Relaxed point defects in Ba3P2O8 (R-3m)

Each is one defect in a periodic cell, named by the atoms that it adds and removes. Nearby atoms may have rearranged, and its site needn't be the most stable one. Unless it was free, the lattice is the bulk crystal's, which may come from another functional.

One O vacancy (Ba12O31P8, charge +2), loosely relaxed in r2SCAN:
51
Lattice="-5.6131 -3.2407 7.0213 0 6.4814 7.0213 -5.6131 3.2407 -7.0213" pbc="T T T"
O -4.094 2.308 -4.934
O -7.199 2.359 -4.699
Ba -5.645 3.275 -2.6
P -5.67 6.514 -1.725
P -2.858 1.609 -1.571
P -9.047 1.98 -0.988
O -5.704 6.538 -0.184
Ba -2.981 4.968 -0.067
O -2.831 1.525 -0.041
O -5.549 3.298 0.032
Ba -5.576 -0.019 0.096
O -8.131 1.453 0.07
P -5.593 3.276 1.565
O -11.073 1.684 1.994
O -9.795 3.886 1.977
O -7.179 -0.923 2.087
O -5.592 1.819 2.092
O -6.848 4.013 2.081
O -4.324 4.002 2.109
O -2.823 6.61 2.126
O -4.115 -0.867 2.225
O -8.445 6.678 2.333
Ba -2.78 1.715 2.562
Ba -5.56 6.451 2.551
Ba -8.356 1.588 2.718
Ba -5.706 0.052 4.273
Ba -8.471 4.874 4.428
Ba -2.917 4.927 4.449
O -10.019 2.544 4.804
O -1.316 2.553 4.763
O -4.374 2.591 4.885
O -5.688 4.768 4.917
O -4.163 7.404 4.932
O -8.454 -0.162 4.966
O -6.895 2.545 4.961
O -4.141 -2.308 5.197
O -2.888 -0.121 5.197
P -5.631 3.297 5.444
O -4.764 -0.504 6.831
Ba -2.7 1.937 7.044
O -5.555 3.321 6.974
Ba -0.223 6.234 7.043
O -8.445 4.771 7.06
O -2.773 4.836 7.251
O -6.595 0.569 8.309
P -5.292 -0.187 8.374
P -8.444 4.828 8.592
P -2.839 4.879 8.792
Ba -5.682 3.174 9.579
O -5.68 1.48 11.773
O -7.234 4.114 11.904

One O vacancy (Ba12O31P8, charge +1, atomic moments summing to 0.3 μB), loosely relaxed in r2SCAN:
51
Lattice="-5.6131 -3.2407 7.0213 0 6.4814 7.0213 -5.6131 3.2407 -7.0213" pbc="T T T"
O -4.101 2.303 -4.907
O -7.235 2.388 -4.783
Ba -5.699 3.146 -2.584
P -5.657 6.507 -1.738
P -2.785 1.611 -1.556
P -9.064 1.99 -0.984
O -5.72 6.548 -0.197
Ba -3.002 4.979 -0.053
Ba -5.7 0.05 0.001
O -2.737 1.547 -0.028
O -5.558 3.307 0.055
O -8.226 1.507 0.154
P -5.597 3.279 1.59
O -11.085 1.693 1.978
O -9.808 3.893 1.96
O -7.188 -0.909 2.094
O -5.609 1.819 2.099
O -6.846 4.021 2.109
O -4.32 3.985 2.134
O -2.808 6.614 2.145
O -4.141 -0.851 2.15
O -8.492 6.692 2.244
Ba -2.767 1.704 2.559
Ba -5.598 6.473 2.638
Ba -8.4 1.613 2.783
Ba -5.695 0.047 4.233
Ba -2.906 4.918 4.436
Ba -8.388 4.988 4.442
O -1.299 2.541 4.744
O -10.002 2.535 4.825
O -4.349 2.518 4.891
O -5.621 4.697 4.943
O -8.412 -0.162 4.977
O -6.875 2.508 4.973
O -4.069 7.382 4.96
O -4.175 -2.29 5.209
O -2.92 -0.101 5.21
P -5.598 3.233 5.46
O -4.826 -0.468 6.812
Ba -2.672 1.921 7.039
O -5.529 3.233 6.989
Ba -0.196 6.219 7.038
O -8.458 4.777 7.081
O -2.785 4.845 7.173
O -6.621 0.585 8.34
P -5.314 -0.174 8.358
P -8.448 4.831 8.615
P -2.869 4.896 8.711
Ba -5.667 3.168 9.575
O -5.661 1.472 11.754
O -7.161 4.127 11.907

One P vacancy (Ba12O32P7, charge -5), loosely relaxed in r2SCAN:
51
Lattice="-5.6131 -3.2407 7.0213 0 6.4814 7.0213 -5.6131 3.2407 -7.0213" pbc="T T T"
Ba -5.61 3.245 -6.961
O -4.06 2.345 -4.907
O -7.158 2.35 -4.924
O -5.613 5.035 -4.906
Ba -5.615 3.241 -2.863
P -8.434 1.612 -1.63
P -2.79 1.61 -1.627
P -5.613 6.501 -1.626
O -5.617 3.238 -0.482
O -8.406 1.628 -0.092
O -2.818 1.629 -0.09
O -5.612 6.469 -0.089
Ba -5.611 0.54 0.086
Ba -7.952 4.593 0.093
Ba -3.267 4.595 0.082
O -7.152 -0.913 1.989
O -4.065 -0.911 1.988
O -9.981 3.986 1.99
O -1.239 3.989 1.995
O -8.437 6.66 1.989
O -2.779 6.657 1.997
O -5.613 1.383 2.434
O -7.218 4.168 2.434
O -4.001 4.172 2.417
Ba -8.062 1.832 2.636
Ba -3.161 1.823 2.645
Ba -5.62 6.071 2.643
Ba -5.613 -0.005 4.418
Ba -8.423 4.862 4.408
Ba -2.803 4.862 4.409
O -8.37 -0.194 4.848
O -2.855 -0.193 4.847
O -7.207 7.344 4.849
O -9.965 2.572 4.851
O -1.262 2.571 4.856
O -4.018 7.343 4.854
O -5.612 4.708 5.15
O -6.884 2.507 5.156
O -4.342 2.508 5.152
P -5.613 3.242 5.644
O -5.615 -0.181 7.019
O -8.577 4.951 7.019
O -2.653 4.952 7.009
O -5.612 3.244 7.164
P -5.612 -0.024 8.542
P -8.44 4.875 8.541
P -2.78 4.878 8.532
Ba -5.607 3.242 9.605
O -5.614 1.494 11.943
O -7.126 4.113 11.942
O -4.099 4.114 11.944

One P vacancy (Ba12O32P7, charge -4, atomic moments summing to 0.8 μB), loosely relaxed in r2SCAN:
51
Lattice="-5.6131 -3.2407 7.0213 0 6.4814 7.0213 -5.6131 3.2407 -7.0213" pbc="T T T"
Ba -5.62 3.232 -6.976
O -7.163 2.351 -4.917
O -4.061 2.354 -4.91
O -5.604 5.029 -4.905
Ba -5.62 3.238 -2.832
P -8.425 1.611 -1.621
P -2.8 1.614 -1.623
P -5.61 6.5 -1.627
O -5.634 3.299 -0.441
O -8.393 1.63 -0.085
O -2.831 1.629 -0.086
O -5.613 6.478 -0.09
Ba -5.611 0.46 0.074
Ba -8.029 4.634 0.053
Ba -3.199 4.629 0.081
O -7.15 -0.89 1.999
O -4.074 -0.908 2.018
O -9.962 3.976 2.002
O -8.432 6.653 2.023
O -5.638 1.471 2.415
O -7.195 4.088 2.375
O -3.995 4.143 2.39
Ba -8.165 1.762 2.627
Ba -3.101 1.814 2.626
Ba -5.59 6.094 2.609
Ba -5.611 0.005 4.423
Ba -8.408 4.855 4.415
Ba -2.806 4.86 4.409
O -8.38 -0.188 4.854
O -2.849 -0.192 4.852
O -9.96 2.566 4.854
O -1.26 2.566 4.854
O -7.19 7.347 4.861
O -4.038 7.353 4.863
O -6.887 2.504 5.138
O -4.347 2.502 5.136
O -5.618 4.703 5.119
P -5.616 3.24 5.628
O -5.601 -0.167 7.023
O -2.688 4.931 7.029
O -8.555 4.953 7.02
O -5.614 3.255 7.149
P -5.598 -0.025 8.548
P -8.435 4.887 8.545
P -2.788 4.873 8.554
O -6.837 0.745 9.027
O -8.389 3.429 9.03
Ba -5.614 3.236 9.623
O -5.606 1.491 11.936
O -7.137 4.118 11.943
O -4.087 4.112 11.951

One interstitial O atom (Ba12O33P8, charge -2), loosely relaxed in r2SCAN:
53
Lattice="-5.6131 -3.2407 7.0213 0 6.4814 7.0213 -5.6131 3.2407 -7.0213" pbc="T T T"
O -7.174 2.289 -4.915
O -4.091 2.279 -4.909
O -5.626 4.966 -4.824
Ba -5.642 3.212 -2.412
O -2.865 3.017 -2.037
P -5.637 6.654 -1.553
P -8.476 1.525 -1.533
P -2.819 1.548 -1.531
O -5.663 7.083 -0.093
Ba -0.019 0.038 0.019
O -8.597 1.492 -0.007
O -2.748 1.535 -0.001
O -5.746 2.467 0.084
Ba -8.315 4.737 0.102
Ba -2.905 4.753 0.103
O -5.602 4.662 0.628
P -5.637 3.203 1.507
O -9.974 3.898 2.103
O -1.277 3.898 2.135
O -8.419 6.583 2.092
O -2.839 6.578 2.125
O -7.193 -0.971 2.187
O -4.072 -0.972 2.206
O -4.258 3.668 2.23
O -5.618 1.673 2.295
O -6.985 3.691 2.26
Ba -5.638 6.389 2.511
Ba -8.386 1.535 2.673
Ba -2.873 1.533 2.695
Ba -5.641 -0.006 4.421
Ba -8.363 4.775 4.407
Ba -2.905 4.778 4.404
O -2.812 -0.242 5
O -5.626 4.587 4.991
O -7.211 7.276 4.993
O -4.075 7.292 4.981
O -6.894 2.41 5.082
O -4.36 2.409 5.096
O -9.991 2.596 5.077
O -1.274 2.589 5.059
P -5.629 3.152 5.574
O -5.658 -0.126 7.109
O -5.642 3.209 7.102
O -8.363 4.818 7.099
O -2.922 4.865 7.096
Ba -5.623 6.382 7.129
P -5.632 -0.077 8.641
P -8.438 4.799 8.626
P -2.83 4.813 8.622
Ba -5.626 3.19 9.678
O -5.632 1.504 11.698
O -7.179 4.093 11.936
O -4.109 4.078 11.907

One interstitial O atom (Ba12O33P8, charge -1, atomic moments summing to 0.9 μB), loosely relaxed in r2SCAN:
53
Lattice="-5.6131 -3.2407 7.0213 0 6.4814 7.0213 -5.6131 3.2407 -7.0213" pbc="T T T"
Ba -5.63 3.233 -6.98
O -7.167 2.287 -4.887
O -4.095 2.284 -4.88
O -5.633 4.972 -4.833
Ba -5.641 3.242 -2.441
O -2.863 3.018 -2.032
P -8.457 1.541 -1.519
P -2.833 1.552 -1.519
P -5.634 6.61 -1.541
O -8.557 1.516 0.009
O -2.776 1.542 0.012
O -5.635 6.918 -0.041
O -5.719 2.46 0.13
Ba -8.402 4.783 0.075
Ba -2.849 4.787 0.075
O -5.622 4.45 0.285
P -5.64 3.139 1.574
O -9.983 3.911 2.129
O -1.283 3.913 2.149
O -8.41 6.581 2.124
O -2.85 6.579 2.137
O -7.189 -0.97 2.191
O -4.071 -0.969 2.203
O -6.946 3.765 2.207
O -4.315 3.75 2.184
O -5.626 1.691 2.329
Ba -5.636 6.379 2.565
Ba -8.413 1.555 2.681
Ba -2.856 1.553 2.694
Ba -5.636 -0.036 4.439
Ba -8.402 4.797 4.42
Ba -2.863 4.8 4.42
O -2.804 -0.231 4.999
O -6.896 2.433 5.04
O -4.365 2.434 5.041
O -9.987 2.59 5.029
O -1.282 2.588 5.033
O -5.631 4.612 4.96
O -7.192 7.29 4.997
O -4.092 7.299 4.986
P -5.631 3.171 5.531
O -5.652 -0.086 7.119
O -5.634 3.22 7.064
O -8.381 4.823 7.115
O -2.895 4.843 7.113
Ba -5.623 6.329 7.109
P -8.444 4.803 8.645
P -2.821 4.808 8.643
P -5.637 -0.064 8.653
Ba -5.627 3.185 9.703
O -5.635 1.514 11.806
O -4.094 4.08 11.939
O -7.189 4.088 11.96

One interstitial Ba atom (Ba13O32P8, charge +2), loosely relaxed in r2SCAN:
53
Lattice="-5.6131 -3.2407 7.0213 0 6.4814 7.0213 -5.6131 3.2407 -7.0213" pbc="T T T"
O -4.173 2.253 -4.861
O -5.75 4.985 -4.861
Ba -5.487 3.315 -2.63
O -9.442 1.031 -2.013
P -8.099 1.807 -1.872
P -2.812 1.606 -1.62
P -5.63 6.485 -1.621
O -7.698 2.038 -0.388
O -2.802 1.468 -0.086
O -5.746 6.563 -0.086
Ba -5.56 0.031 0.001
Ba -8.367 4.894 0
O -5.351 3.391 0.074
Ba -2.841 4.843 0.072
Ba -9.609 0.935 0.487
P -5.536 3.286 1.582
O -5.582 1.818 2.078
O -6.831 3.981 2.076
O -1.252 3.992 2.105
O -2.784 6.645 2.107
O -4.283 -1 2.195
O -7.281 -0.763 2.162
O -9.915 3.801 2.163
O -4.317 3.991 2.233
O -8.622 6.515 2.194
Ba -2.834 1.62 2.587
Ba -5.628 6.46 2.587
Ba -8.112 1.799 3.106
Ba -2.956 4.777 4.3
Ba -5.534 -0.033 4.447
Ba -8.411 4.949 4.447
O -2.675 -0.032 4.593
O -6.979 7.423 4.593
O -1.257 2.518 4.856
O -4.061 7.377 4.857
O -8.39 -0.152 4.984
O -9.94 2.534 4.986
O -4.372 2.503 5.018
O -5.633 4.688 5.016
O -6.874 2.515 5.076
P -5.605 3.248 5.581
Ba -0.911 5.956 6.896
O -5.54 -0.086 7.123
O -5.633 3.233 7.101
O -8.461 4.969 7.123
O -3.087 4.701 7.153
P -5.63 -0.029 8.667
P -3.053 4.721 8.708
P -8.455 4.863 8.668
O -1.78 5.455 9.166
Ba -5.716 3.183 9.693
O -5.6 1.449 11.856
O -7.158 4.15 11.857

One interstitial Ba atom (Ba13O32P8, charge +1, atomic moments summing to 0.6 μB), loosely relaxed in r2SCAN:
53
Lattice="-5.6131 -3.2407 7.0213 0 6.4814 7.0213 -5.6131 3.2407 -7.0213" pbc="T T T"
O -4.076 2.231 -4.784
O -5.721 5.081 -4.783
Ba -5.492 3.311 -2.642
O -9.457 1.019 -2.054
P -8.12 1.792 -1.874
P -2.846 1.615 -1.616
P -5.638 6.453 -1.616
O -7.735 2.015 -0.391
O -2.792 1.512 -0.081
O -5.702 6.551 -0.082
O -5.332 3.407 0.037
Ba -2.813 4.859 0.044
Ba -9.695 0.89 0.492
P -5.519 3.297 1.542
O -5.562 1.827 2.029
O -6.814 3.995 2.03
O -1.29 4.029 2.126
O -2.771 6.595 2.124
O -4.256 -0.982 2.2
O -4.305 3.998 2.204
O -8.592 6.529 2.199
O -7.157 -0.894 2.281
O -9.969 3.976 2.283
Ba -2.82 1.613 2.573
Ba -5.624 6.478 2.573
Ba -8.139 1.781 2.921
Ba -2.953 4.779 4.306
Ba -5.572 -0.053 4.49
Ba -8.441 4.926 4.488
O -2.69 -0.045 4.583
O -6.994 7.418 4.581
O -1.278 2.477 4.904
O -4.109 7.378 4.905
O -8.419 -0.149 4.972
O -9.951 2.508 4.973
O -6.889 2.502 5.01
O -4.385 2.496 4.98
O -5.645 4.677 4.978
P -5.628 3.233 5.534
Ba -0.913 5.955 6.825
Ba -2.835 1.614 7.033
Ba -5.634 6.461 7.034
O -5.655 3.22 7.057
O -5.476 0.058 7.192
O -3.111 4.686 7.151
O -8.307 4.957 7.19
P -5.615 0.057 8.731
P -3.034 4.731 8.701
P -8.374 4.836 8.729
O -1.752 5.471 9.133
Ba -5.692 3.2 9.706
O -5.637 1.403 11.829
O -7.22 4.14 11.828

One interstitial P atom (Ba12O32P9, charge +5), loosely relaxed in r2SCAN:
53
Lattice="-5.6131 -3.2407 7.0213 0 6.4814 7.0213 -5.6131 3.2407 -7.0213" pbc="T T T"
O -7.246 2.301 -4.673
Ba -5.612 3.233 -2.545
P -2.862 1.569 -1.714
P -5.683 6.446 -1.698
P -8.284 1.698 -1.307
O -9.755 0.843 -1.041
O -2.821 1.464 -0.173
O -5.781 6.547 -0.16
O -5.706 3.166 0.015
Ba -2.873 4.774 -0.034
O -8.268 1.706 0.382
P -9.626 0.918 0.548
O -9.564 -0.392 1.336
O -10.743 1.654 1.294
P -5.636 3.221 1.548
O -1.174 3.596 1.947
O -3.056 6.899 1.861
O -4.348 3.967 2.013
O -7.189 -0.773 2.145
O -5.596 1.788 2.129
O -9.873 3.871 2.12
O -6.859 3.983 2.11
O -4.159 -0.959 2.47
O -8.514 6.597 2.462
Ba -2.907 1.606 2.629
Ba -5.653 6.402 2.613
Ba -8.166 1.771 3.072
Ba -2.964 4.764 4.201
Ba -5.648 0.033 4.391
Ba -8.412 4.819 4.395
O -1.296 2.439 4.777
O -4.134 7.362 4.765
O -8.479 -0.188 4.878
O -10.006 2.464 4.91
O -4.335 2.541 4.945
O -5.58 4.707 4.923
O -6.851 2.54 5.073
O -2.925 -0.199 5.184
O -7.24 7.312 5.164
P -5.566 3.28 5.53
Ba -0.897 5.961 6.841
O -5.357 0.416 6.877
O -7.925 5.026 6.858
Ba -2.767 1.909 7.076
O -5.521 3.329 7.06
Ba -5.341 6.384 7.074
O -3.017 4.744 7.403
P -5.439 0.166 8.337
P -8.168 4.955 8.319
P -2.926 4.792 8.946
Ba -5.714 3.187 9.656
O -7.224 4.099 11.75
O -5.673 1.399 11.753

One interstitial P atom (Ba12O32P9, charge +4, atomic moments summing to 0.7 μB), loosely relaxed in r2SCAN:
53
Lattice="-5.6131 -3.2407 7.0213 0 6.4814 7.0213 -5.6131 3.2407 -7.0213" pbc="T T T"
O -7.229 2.303 -4.798
Ba -5.648 3.255 -2.545
O -8.43 3.08 -1.862
P -2.879 1.599 -1.784
O -9.746 0.888 -1.706
P -5.678 6.464 -1.643
P -8.42 1.631 -1.488
O -2.833 1.497 -0.242
O -5.8 6.619 -0.116
Ba -5.359 0.021 0.023
O -5.531 3.213 0.05
Ba -2.791 4.632 -0.007
O -8.434 1.548 0.244
P -9.574 0.504 0.635
O -10.66 1.534 1.42
P -5.553 3.255 1.579
O -2.994 6.844 1.827
O -9.414 -0.361 2.037
O -1.114 3.418 1.969
O -6.973 -0.918 2.07
O -5.56 1.816 2.149
O -9.845 3.826 2.126
O -6.794 4.021 2.089
O -4.277 3.979 2.104
O -8.492 6.6 2.346
O -4.125 -0.936 2.367
Ba -5.675 6.437 2.6
Ba -2.876 1.57 2.693
Ba -8.168 1.887 3.02
Ba -2.973 4.743 4.288
Ba -5.602 -0.005 4.401
Ba -8.451 4.915 4.466
O -4.161 7.409 4.706
O -8.447 -0.164 4.811
O -1.289 2.442 4.84
O -5.648 4.744 4.949
O -9.987 2.491 4.997
O -4.392 2.576 5.031
O -6.91 2.572 5.089
O -7.193 7.363 5.106
P -5.642 3.318 5.561
Ba -0.892 6.091 6.738
O -5.332 0.28 6.905
Ba -2.77 1.814 7.071
O -5.69 3.408 7.087
O -8.549 5.519 7.09
O -3.023 4.757 7.279
P -5.367 -0.051 8.363
P -8.256 5.023 8.569
P -2.913 4.798 8.821
Ba -5.654 3.137 9.652
O -7.278 4.097 11.653
O -5.682 1.394 11.756

O in place of one Ba atom (Ba11O33P8, charge -2), loosely relaxed in r2SCAN:
52
Lattice="-5.6131 -3.2407 7.0213 0 6.4814 7.0213 -5.6131 3.2407 -7.0213" pbc="T T T"
O -5.603 4.623 -4.082
P -5.61 6.462 -1.564
P -8.445 1.575 -1.542
P -2.765 1.57 -1.543
Ba -5.603 0.231 0.009
O -8.376 1.621 -0.005
O -2.847 1.616 -0.006
Ba -8.2 4.705 0.018
Ba -3.014 4.698 0.013
O -5.62 6.547 -0.017
Ba -5.586 9.424 -0.028
O -5.605 3.256 0.246
P -5.61 3.237 1.776
O -7.204 8.738 1.997
O -4.011 8.737 2.034
O -4.095 -0.944 2.055
O -9.966 3.938 2.065
O -1.253 3.936 2.065
O -8.475 6.579 2.066
O -2.743 6.578 2.052
O -5.604 1.775 2.281
O -6.873 3.961 2.297
O -4.35 3.969 2.296
Ba -8.635 1.426 2.795
Ba -2.567 1.431 2.791
Ba -5.609 6.722 2.836
Ba -5.608 0.028 4.349
Ba -8.354 4.798 4.394
Ba -2.868 4.786 4.399
O -8.301 -0.235 4.929
O -2.905 -0.231 4.929
O -7.229 7.286 4.934
O -3.982 7.282 4.931
O -1.295 2.548 5
O -9.92 2.554 5.007
O -6.875 2.494 5.075
O -4.354 2.495 5.086
O -5.615 4.684 5.078
P -5.617 3.225 5.619
O -5.606 0.313 6.917
O -8.393 4.799 7.003
O -2.867 4.775 7
O -5.63 3.241 7.143
P -5.609 0.171 8.41
O -5.61 -1.441 8.528
P -8.363 4.785 8.531
P -2.862 4.779 8.527
O -7.116 5.534 9.059
Ba -5.614 3.26 9.722
O -5.614 1.415 11.87
O -7.102 4.057 12.037
O -4.111 4.069 12.032

O in place of one Ba atom (Ba11O33P8, charge -4), loosely relaxed in r2SCAN:
52
Lattice="-5.6131 -3.2407 7.0213 0 6.4814 7.0213 -5.6131 3.2407 -7.0213" pbc="T T T"
O -5.614 3.233 -3.386
P -8.543 1.538 -1.494
P -2.688 1.537 -1.493
P -5.616 6.611 -1.498
Ba -5.617 0.22 0.027
O -8.604 1.506 0.034
O -2.629 1.506 0.035
Ba -8.199 4.733 0.023
Ba -3.03 4.735 0.023
O -5.615 6.646 0.031
O -5.61 3.219 0.205
P -5.61 3.216 1.74
O -8.492 6.591 2.023
O -2.729 6.589 2.024
O -5.609 1.758 2.236
O -6.87 3.943 2.241
O -4.348 3.942 2.241
Ba -9.167 1.174 3.012
Ba -2.077 1.175 3.007
Ba -5.621 7.336 3.014
Ba -5.615 0.124 4.268
Ba -8.289 4.777 4.267
Ba -2.934 4.78 4.268
O -8.255 -0.251 5.038
O -2.971 -0.251 5.036
O -9.944 2.695 5.025
O -1.282 2.686 5.024
O -7.31 7.247 5.043
O -3.925 7.251 5.044
O -6.87 2.493 5.065
O -4.353 2.493 5.056
O -5.611 4.674 5.067
P -5.61 3.218 5.61
O -5.606 0.354 6.864
O -8.088 4.631 6.873
O -3.129 4.626 6.869
O -5.607 3.215 7.13
P -5.613 0.195 8.373
P -8.25 4.739 8.379
P -2.974 4.74 8.375
O -5.621 -1.289 8.699
O -9.537 5.491 8.674
O -1.691 5.499 8.671
O -6.864 0.832 9.017
O -4.36 0.824 9.023
O -7.08 5.511 9.028
O -4.148 5.509 9.02
Ba -5.611 3.229 9.721
O -5.62 1.553 11.939
O -7.075 4.071 11.925
O -4.159 4.075 11.926
Ba -5.612 3.249 13.993

O in place of one Ba atom (Ba11O33P8, charge -1, atomic moments summing to 0.9 μB), loosely relaxed in r2SCAN:
52
Lattice="-5.6131 -3.2407 7.0213 0 6.4814 7.0213 -5.6131 3.2407 -7.0213" pbc="T T T"
O -7.193 2.35 -5.012
O -5.588 4.599 -3.838
P -8.428 1.585 -1.552
P -5.684 6.503 -1.615
P -2.766 1.599 -1.548
O -5.541 6.541 -0.083
Ba -5.608 9.512 -0.073
Ba -5.598 0.234 -0.008
O -8.371 1.613 -0.012
O -2.803 1.634 -0.006
Ba -8.223 4.72 0.02
Ba -3.084 4.737 -0.011
O -5.611 3.271 0.241
O -11.049 1.732 1.815
P -5.618 3.242 1.768
O -4.091 -0.921 2.051
O -1.279 3.847 2.05
O -9.979 3.99 2.086
O -8.416 6.632 2.063
O -2.769 6.593 2.054
O -5.608 1.77 2.263
O -6.89 3.943 2.296
O -4.357 3.963 2.296
Ba -8.444 1.423 2.759
Ba -2.728 1.482 2.796
Ba -5.604 6.786 2.823
Ba -5.596 -0.012 4.375
Ba -8.345 4.818 4.384
Ba -2.919 4.841 4.4
O -10.066 2.494 4.837
O -8.298 -0.205 4.931
O -2.889 -0.218 4.93
O -7.214 7.291 4.926
O -3.997 7.324 4.942
O -4.376 2.437 5.04
O -1.398 2.633 5
O -6.906 2.452 5.063
O -5.625 4.629 5.135
P -5.631 3.152 5.611
O -5.549 -0.001 6.989
O -8.371 4.763 6.976
O -2.828 4.83 7.003
O -5.612 3.069 7.135
P -5.592 0.128 8.476
P -8.366 4.789 8.502
P -2.833 4.835 8.53
O -9.616 5.543 9
O -7.114 5.535 9.034
Ba -5.607 3.274 9.695
O -5.63 1.452 11.847
O -7.115 4.084 11.999
O -4.094 4.083 12.009

O in place of one Ba atom (Ba11O33P8, charge -3, atomic moments summing to 0.8 μB), loosely relaxed in r2SCAN:
52
Lattice="-5.6131 -3.2407 7.0213 0 6.4814 7.0213 -5.6131 3.2407 -7.0213" pbc="T T T"
O -5.608 3.226 -3.27
P -8.5 1.56 -1.535
P -2.73 1.56 -1.536
P -5.615 6.56 -1.536
Ba -5.616 0.22 0.017
O -8.544 1.533 -0.001
O -2.685 1.532 -0.002
Ba -8.212 4.734 0.017
Ba -3.019 4.734 0.015
O -5.615 6.594 -0.001
O -5.611 3.223 0.217
P -5.612 3.223 1.75
O -7.123 -0.935 2.024
O -9.968 4.003 2.022
O -1.256 4.008 2.019
O -8.454 6.614 2.035
O -2.77 6.613 2.036
O -5.612 1.765 2.257
O -6.874 3.953 2.257
O -4.349 3.952 2.257
Ba -8.932 1.31 2.91
Ba -2.303 1.312 2.907
Ba -5.617 7.059 2.907
Ba -5.615 0.087 4.306
Ba -8.329 4.793 4.306
Ba -2.896 4.796 4.308
O -8.291 -0.228 4.99
O -2.936 -0.229 4.989
O -4.352 2.494 5.046
O -9.943 2.644 4.984
O -1.283 2.638 4.983
O -7.269 7.271 4.99
O -3.963 7.273 4.99
O -6.875 2.493 5.054
O -5.613 4.678 5.052
P -5.612 3.221 5.59
O -5.608 0.238 6.909
O -8.185 4.698 6.912
O -3.033 4.697 6.911
O -5.608 3.219 7.112
P -5.613 0.109 8.425
P -8.315 4.781 8.425
P -2.91 4.782 8.424
O -5.617 -1.377 8.802
O -9.604 5.53 8.783
O -1.623 5.534 8.784
O -4.105 5.545 9.041
Ba -5.611 3.224 9.691
O -5.618 1.516 11.924
O -7.103 4.084 11.91
O -4.13 4.086 11.915
Ba -5.616 3.241 13.964

O in place of one P atom (Ba12O33P7, charge +1), loosely relaxed in r2SCAN:
52
Lattice="-5.6131 -3.2407 7.0213 0 6.4814 7.0213 -5.6131 3.2407 -7.0213" pbc="T T T"
O -7.172 2.308 -4.939
O -4.078 2.294 -4.906
O -5.573 4.995 -4.946
Ba -5.61 3.17 -2.64
O -8.386 3.029 -2.044
P -5.623 6.487 -1.582
P -8.397 1.562 -1.546
P -2.847 1.599 -1.534
O -5.642 6.638 -0.058
O -8.383 1.512 -0.016
O -2.877 1.643 -0.002
Ba -5.585 9.638 -0.005
O -5.652 3.728 0.166
O -6.303 3.047 1.118
O -7.126 3.896 1.883
O -7.162 -0.908 2.122
O -4.09 -0.874 2.146
O -1.244 3.93 2.103
O -9.953 3.95 2.102
O -8.468 6.634 2.128
O -2.795 6.607 2.11
O -4.186 3.856 2.171
O -4.977 2.835 2.489
Ba -5.636 6.37 2.536
Ba -2.647 1.549 2.645
Ba -8.497 1.578 2.634
Ba -8.461 4.831 4.398
Ba -2.778 4.865 4.433
Ba -5.603 -0.111 4.456
O -6.89 2.442 4.83
O -5.64 4.639 4.812
O -8.453 -0.198 4.924
O -4.378 2.452 4.866
O -1.272 2.497 4.949
O -7.137 7.325 4.923
O -9.982 2.468 4.974
O -4.106 7.339 4.97
P -5.644 3.19 5.359
O -5.659 3.225 6.898
Ba -8.349 1.588 7.011
Ba -2.969 1.714 6.958
Ba -5.637 6.291 6.97
O -5.594 0.01 7.055
O -8.388 4.835 7.075
O -2.916 4.842 7.084
P -5.592 -0.019 8.59
P -8.421 4.827 8.61
P -2.847 4.847 8.618
Ba -5.629 3.188 9.65
O -5.605 1.433 11.846
O -7.192 4.102 12.005
O -4.055 4.094 11.96

O in place of one P atom (Ba12O33P7, charge +3), loosely relaxed in r2SCAN:
52
Lattice="-5.6131 -3.2407 7.0213 0 6.4814 7.0213 -5.6131 3.2407 -7.0213" pbc="T T T"
O -4.082 2.294 -4.917
O -7.164 2.357 -4.882
O -5.631 5.023 -4.916
Ba -5.669 3.194 -2.643
O -4.375 5.661 -1.993
P -2.882 1.65 -1.551
P -8.45 1.561 -1.547
P -5.654 6.395 -1.55
Ba -11.201 -0.003 0.016
O -8.469 1.483 -0.013
O -2.966 1.702 -0.01
O -5.748 6.364 -0.005
O -4.6 4.064 1.014
O -6.282 2.874 1.083
O -7.048 3.725 1.779
O -5.768 1.935 1.858
O -7.163 -0.915 2.116
O -4.078 -0.877 2.127
O -9.966 3.965 2.147
O -1.265 3.976 2.145
O -8.429 6.648 2.128
O -2.791 6.605 2.139
O -4.384 3.907 2.244
Ba -2.754 1.595 2.613
Ba -5.633 6.511 2.612
Ba -8.554 1.528 2.669
Ba -5.627 -0.087 4.424
Ba -8.498 4.853 4.398
Ba -2.717 4.917 4.443
O -6.84 2.519 4.695
O -4.329 2.513 4.681
O -5.581 4.697 4.679
O -8.466 -0.143 4.938
O -1.286 2.446 4.907
O -4.127 7.393 4.938
O -2.811 -0.198 5.029
O -7.171 7.345 4.952
O -1.598 7.393 5.025
P -5.579 3.246 5.203
O -5.562 3.267 6.748
Ba -8.017 1.787 6.907
Ba -3.056 1.765 6.948
Ba -5.635 6.236 6.947
O -5.622 0.053 7.094
O -8.403 4.779 7.083
O -2.806 4.878 7.103
P -5.615 0.007 8.634
P -8.42 4.82 8.624
P -2.809 4.87 8.643
Ba -5.593 3.24 9.688
O -4.093 4.105 11.922
O -5.613 1.384 12.022
